Relaxed surfaces of Co2FeGe (Fm-3m)

Miller indices refer to the conventional cell with roughly a = 5.7 Å. A slab's termination, or an adsorbate's site, needn't be the most stable one. Unless it was free, the lattice is the bulk crystal's, which may come from another functional.

A (110) slab (8 Co, 4 Fe and 4 Ge atoms, net moment 21.4 μB), relaxed in RPBE:
16
Lattice="4.0968 0 0 0 5.7937 0 0 0 20.2852" pbc="T T F"
Ge 0 2.897 6.923
Fe 0 0 7.102
Co 2.048 1.491 7.203
Co 2.048 4.303 7.203
Ge 2.048 0 9.119
Co 0 1.465 9.109
Fe 2.048 2.897 9.146
Co 0 4.329 9.109
Fe 0 0 11.139
Co 2.048 1.432 11.177
Ge 0 2.897 11.166
Co 2.048 4.362 11.177
Co 0 1.406 13.082
Co 0 4.387 13.082
Fe 2.048 2.897 13.184
Ge 2.048 0 13.362

A (110) slab with N added as an adsorbate (16 Co, 8 Fe, 8 Ge and 1 N atoms, net moment 41 μB), relaxed in RPBE with the first 16 atoms held:
33
Lattice="4.0968 5.7937 0 -4.0968 5.7937 0 0 0 20.2852" pbc="T T F"
Ge 0 2.897 5.673
Ge 0 8.691 5.673
Fe 0 0 5.852
Fe 0 5.794 5.852
Co -2.048 4.303 5.953
Co 2.048 4.303 5.953
Co -2.048 7.284 5.953
Co 2.048 7.284 5.953
Co 0 1.465 7.859
Fe -2.048 2.897 7.896
Fe 2.048 2.897 7.896
Co 0 4.329 7.859
Ge -2.048 5.794 7.869
Ge 2.048 5.794 7.869
Co 0 7.259 7.859
Co 0 10.122 7.859
Ge -0.004 2.897 9.868
Fe -0.004 5.845 9.886
Ge -0.005 8.691 9.896
Fe -0.004 11.536 9.886
Co -2.014 4.344 9.963
Co 2.004 4.345 9.962
Co -2.093 7.243 9.962
Co 2.083 7.243 9.963
Co -0.013 7.308 11.833
Co -0.013 10.074 11.833
Co -0.011 1.249 11.923
Co -0.011 4.545 11.923
Fe -1.971 2.897 12.061
Fe 1.953 2.897 12.061
Ge -2.06 5.792 12.082
Ge 2.037 5.796 12.082
N -0.009 2.897 12.614

A (110) slab (16 Co, 8 Fe and 8 Ge atoms, net moment 42.9 μB), relaxed in RPBE with the first 16 atoms held:
32
Lattice="4.0968 5.7937 0 -4.0968 5.7937 0 0 0 20.2852" pbc="T T F"
Ge 0 2.897 5.673
Ge 0 8.691 5.673
Fe 0 0 5.852
Fe 0 5.794 5.852
Co -2.048 4.303 5.953
Co 2.048 4.303 5.953
Co -2.048 7.284 5.953
Co 2.048 7.284 5.953
Co 0 1.465 7.859
Fe -2.048 2.897 7.896
Fe 2.048 2.897 7.896
Co 0 4.329 7.859
Ge -2.048 5.794 7.869
Ge 2.048 5.794 7.869
Co 0 7.259 7.859
Co 0 10.122 7.859
Fe 0 0 9.891
Ge 0 2.897 9.918
Co -2.048 4.364 9.927
Co 2.048 4.364 9.927
Fe 0 5.794 9.891
Co -2.048 7.224 9.927
Co 2.048 7.224 9.927
Ge 0 8.691 9.918
Co 0 1.409 11.837
Co 0 4.385 11.837
Co 0 7.202 11.836
Co 0 10.179 11.836
Fe -2.049 2.897 11.933
Fe 2.049 2.897 11.933
Ge -2.048 5.794 12.114
Ge 2.048 5.794 12.114
